Relaxed point defects in ZrTa2C (Cmmm)

Each is one defect in a periodic cell, named by the atoms that it adds and removes. Nearby atoms may have rearranged, and its site needn't be the most stable one. Unless it was free, the lattice is the bulk crystal's, which may come from another functional.

One interstitial S atom (C16STa32Zr16), relaxed in r2SCAN with the lattice free:
65
Lattice="0.0197 8.7568 -6.2126 -0.0197 -8.7568 -6.2125 -9.7268 -0.0216 6.2126" pbc="T T T"
C -2.428 -0.019 -9.3
Zr -0.01 -0.025 -9.317
Ta -0.045 -5.883 -7.776
Ta -0.056 -2.917 -7.776
Ta -2.458 -1.52 -7.768
Ta -2.431 1.443 -7.761
Ta -0.01 2.872 -7.765
Zr -2.466 -4.421 -6.217
C -0.072 -4.405 -6.217
C -7.31 -0.051 -6.217
Zr -4.883 -0.025 -6.217
C -2.449 -0.041 -6.217
Zr -0.02 -0.013 -6.217
S -4.979 4.185 -6.217
C -0.002 4.358 -6.217
Zr -2.385 4.478 -6.217
Zr 0.016 8.726 -6.217
Ta -4.903 -5.92 -4.713
Ta -0.045 -5.883 -4.659
Ta -4.894 -2.933 -4.698
Ta -0.056 -2.917 -4.659
Ta -7.304 -1.542 -4.665
Ta -2.458 -1.52 -4.667
Ta -7.328 1.418 -4.659
Ta -2.431 1.443 -4.673
Ta -0.01 2.872 -4.669
Ta -2.375 7.282 -4.672
Ta -2.471 -7.288 -4.64
Ta -4.88 5.885 -4.543
Ta -4.878 2.7 -4.442
C -4.9 -4.429 -3.184
Zr -7.338 -4.436 -3.12
Zr -2.463 -4.421 -3.119
C -0.039 -4.407 -3.111
C -7.321 -0.053 -3.109
Zr -4.877 -0.058 -3.112
C -2.428 -0.019 -3.134
Zr -0.01 -0.025 -3.118
Zr -7.318 4.321 -3.102
Zr -2.443 4.336 -3.103
C -0.02 4.349 -3.111
Zr -4.857 8.699 -3.11
C -4.881 4.328 -3.038
Ta -4.898 -6.057 -1.78
Ta -4.9 -2.871 -1.679
Ta -7.348 -7.339 -1.563
Ta -7.343 -1.527 -1.567
Ta -2.395 -1.475 -1.55
Ta -7.299 1.436 -1.553
Ta -2.451 1.468 -1.582
Ta -9.7 5.815 -1.57
Ta -7.284 7.214 -1.557
Ta -4.884 2.837 -1.509
Ta -4.874 5.824 -1.524
Zr -7.466 -4.403 -0.005
C -3.672 -2.228 -0.005
C -7.31 -0.054 -0.005
Zr -4.854 -0.145 -0.005
C -2.347 0.075 -0.005
Zr -7.312 4.317 -0.005
C -4.882 4.343 -0.005
Ta -7.299 1.436 1.543
Ta -7.343 -1.527 1.557
Ta -9.7 5.815 1.561
C -7.321 -0.053 3.099
